Relaxed point defects in MgPd3 (I4/mmm)

Each is one defect in a periodic cell, named by the atoms that it adds and removes. Nearby atoms may have rearranged, and its site needn't be the most stable one. Unless it was free, the lattice is the bulk crystal's, which may come from another functional.

One interstitial F atom (FMg18Pd54, net moment 2.8 μB), relaxed in r2SCAN with the lattice free:
73
Lattice="-5.956 -5.9559 7.7999 5.956 -5.9559 7.7999 -23.824 0.0001 15.5998" pbc="T T T"
Pd -3.966 -1.977 3.981
Mg -6.019 -1.977 5.837
Pd -3.997 -4.002 5.896
Pd 0.051 -4.002 5.896
Pd -1.973 -4.3 7.793
Pd -6.032 -4.044 7.793
Pd -7.929 -1.977 7.793
Mg -1.973 -6.023 9.748
Pd -3.997 -4.002 9.69
Mg -9.839 -1.977 9.748
Mg -5.977 -5.982 9.763
Mg 2.031 -5.982 9.763
Pd -7.929 -4.005 9.778
Pd -11.893 -1.977 11.604
Pd -1.973 -7.933 11.693
Pd -11.891 -5.939 11.693
Pd -3.967 -5.939 11.693
Pd -9.923 -3.972 11.693
Pd -5.937 -7.933 11.781
Pd -7.929 -5.941 11.781
Pd -1.973 -9.961 13.607
Mg -7.929 -7.933 13.641
Mg -3.883 -7.933 13.637
Pd -13.885 -5.905 13.607
Mg -15.837 -3.929 13.623
Mg -11.933 -3.929 13.623
Pd -17.813 -1.977 13.607
Pd -9.953 -5.909 13.696
Pd -5.905 -5.909 13.696
Pd -3.87 -10 15.593
Pd -10.252 -7.933 15.593
F -7.929 -7.933 15.593
Pd -5.607 -7.933 15.593
Pd -15.782 -5.867 15.593
Pd -11.988 -5.867 15.593
Pd -7.929 -5.611 15.593
Pd -17.775 -3.874 15.593
Pd -13.885 -3.903 15.593
Pd -19.841 -1.977 15.593
Pd -5.905 -9.958 17.49
Mg -11.975 -7.933 17.548
Mg -7.929 -7.933 17.544
Pd -17.817 -5.909 17.489
Pd -9.953 -5.909 17.489
Mg -19.841 -3.888 17.548
Pd -13.885 -5.905 17.578
Mg -15.837 -3.929 17.562
Pd -21.869 -1.977 17.578
Pd -7.929 -9.926 19.404
Pd -9.922 -7.933 19.404
Pd -19.841 -5.941 19.404
Pd -11.891 -9.928 19.493
Pd -13.885 -7.933 19.493
Pd -23.803 -5.939 19.493
Pd -15.879 -5.939 19.493
Pd -21.835 -3.972 19.493
Pd -25.797 -3.97 19.581
Mg -13.885 -9.844 21.437
Pd -19.841 -7.933 21.351
Pd -15.913 -7.933 21.407
Mg -25.797 -6.023 21.437
Mg -21.793 -5.981 21.423
Mg -17.889 -5.981 21.423
Pd -15.951 -9.83 23.393
Pd -21.767 -7.933 23.393
Pd -17.915 -7.933 23.393
Pd -27.863 -6.037 23.393
Pd -23.731 -6.037 23.393
Pd -19.841 -6.007 23.393
Mg -17.889 -9.885 25.362
Pd -23.769 -7.933 25.378
Pd -19.841 -7.933 25.434
Pd -23.803 -9.928 27.293
